SrSc2Si2 (P4mm)

SrSc2Si2 was built from CaSc2Si2 (P4mm; itself a randomly generated crystal) by replacing Ca by Sr.

ABINIT relaxed the cell in PBE, with JTH v2.0 PAW datasets, a 23 Ha cutoff and 0.02 eV Gaussian smearing. That geometry also served for MS2 (GPAW). A copy was also relaxed with the machine-learned potential PET-OMAD-S+D3(BJ).

Computing times, on virtual CPUs of a shared server
Method | k-points | One run
PBE (ABINIT) | 5×5×4 | 2.5 min on 4 CPUs
MS2 (GPAW) | 5×5×4 | not given
PET-OMAD-S+D3(BJ) | n/a | under 1 s on 1 CPU
One run is the wall time to compute the 5-atom cell from scratch, at fixed geometry with those k-points, plus any analysis of its bands, orbitals and charges, which differs between methods.

A machine-learned potential finds that this structure, once disturbed, distorts and gains at least 172 meV per atom.

The crystal is tetragonal (P4mm). Its primitive cell in POSCAR format:
SrSc2Si2
1.0
4.799 0 0
0 4.799 0
0 0 6.894
Si Sr Sc
2 1 2
Direct
0 0 0.2591
0.5 0.5 0.8991
0.5 0.5 0.4544
0 0.5 0.0516
0.5 0 0.0516

Method | Band gap (eV) | Formation energy (eV/atom) | Volume per atom (Å³) | Harmonic-mean hole mass (m_e)
PBE | 0.37 | −0.325 | 31.75 | 0.83
PET-OMAD-S+D3(BJ) | n/a | −0.256 | 29.47 | n/a
MS2 | 0.67 | n/a | n/a | n/a

In PBE the gap is indirect; the valence edge is mainly Si p and Sc p; the conduction edge is mainly Sc d.

At 0 K, PET-OMAD-S+D3(BJ) finds almost no stiffness against one strain.